Relaxed crystal structures

Hf5B2CTe2 (R-3m), relaxed in r2SCAN:
{"group": "R-3m", "cell": {"a": 3.536, "c": 47.882}, "sites": [["C", "3a", 0, 0, 0], ["Hf", "3b", 0, 0, 0.5], ["Hf", "6c", 0, 0, 0.3093], ["Te", "6c", 0, 0, 0.4015], ["Hf", "6c", 0, 0, 0.2207], ["B", "6c", 0, 0, 0.1369]]}

Ta3W2B5 (C2/c), relaxed in r2SCAN:
{"group": "C2/c", "cell": {"a": 7.041, "b": 8.564, "c": 7.197, "beta": 91.57}, "sites": [["Ta", "4e", 0, 0.1472, 0.25], ["W", "8f", 0.1989, 0.1423, 0.849], ["Ta", "8f", 0.4017, 0.1467, 0.4499], ["B", "4e", 0, 0.4395, 0.25], ["B", "8f", 0.2005, 0.439, 0.8508], ["B", "8f", 0.4001, 0.4388, 0.4493]]}

Lu2IrB2 (P4/mbm), relaxed in r2SCAN:
{"group": "P4/mbm", "cell": {"a": 6.221, "c": 3.663}, "sites": [["Ir", "2a", 0, 0, 0], ["Lu", "4h", 0.1865, 0.6865, 0.5], ["B", "4g", 0.4, 0.9, 0]]}

LuHfOsB2 (P4/mbm), relaxed in r2SCAN:
{"group": "P4/mbm", "cell": {"a": 6.208, "c": 6.973}, "sites": [["Os", "4e", 0, 0, 0.2376], ["Hf", "4g", 0.1824, 0.6824, 0], ["Lu", "4h", 0.1859, 0.6859, 0.5], ["B", "8k", 0.3968, 0.8968, 0.2375]]}

HfTaWB2 (P4/mbm), relaxed in r2SCAN:
{"group": "P4/mbm", "cell": {"a": 6.174, "c": 6.661}, "sites": [["W", "4e", 0, 0, 0.2595], ["Hf", "4g", 0.181, 0.681, 0], ["Ta", "4h", 0.1791, 0.6791, 0.5], ["B", "8k", 0.3919, 0.8919, 0.2573]]}

Hf3TaWReB4 (Pm), relaxed in r2SCAN:
{"group": "Pm", "cell": {"a": 6.203, "b": 3.339, "c": 6.193, "beta": 90.28}, "sites": [["W", "1a", 0, 0, 0], ["Re", "1a", 0.4938, 0, 0.5057], ["Ta", "1b", 0.1789, 0.5, 0.6851], ["Hf", "1b", 0.8166, 0.5, 0.3241], ["Hf", "1b", 0.3175, 0.5, 0.1868], ["Hf", "1b", 0.6765, 0.5, 0.8191], ["B", "1a", 0.3858, 0, 0.8934], ["B", "1a", 0.605, 0, 0.1087], ["B", "1a", 0.1071, 0, 0.4024], ["B", "1a", 0.8979, 0, 0.6154]]}

HfTaWB2 (P4/mbm), relaxed in PBEsol:
{"group": "P4/mbm", "cell": {"a": 6.143, "c": 6.624}, "sites": [["W", "4e", 0, 0, 0.2588], ["Hf", "4g", 0.1809, 0.6809, 0], ["Ta", "4h", 0.1792, 0.6792, 0.5], ["B", "8k", 0.3915, 0.8915, 0.2572]]}

HfTaWB2 (P42/mnm), relaxed in r2SCAN:
{"group": "P4_2/mnm", "cell": {"a": 6.178, "c": 6.638}, "sites": [["W", "4d", 0, 0.5, 0.25], ["Hf", "4f", 0.3192, 0.3192, 0], ["Ta", "4g", 0.1796, 0.8204, 0], ["B", "8j", 0.1073, 0.1073, 0.2494]]}

HfTaWB2 (Amm2), relaxed in r2SCAN:
{"group": "Amm2", "cell": {"a": 3.334, "b": 3.184, "c": 12.025}, "sites": [["W", "2a", 0, 0, 0], ["Ta", "2b", 0.5, 0, 0.6355], ["Hf", "2b", 0.5, 0, 0.3592], ["B", "2a", 0, 0, 0.2019], ["B", "2a", 0, 0, 0.7858]]}
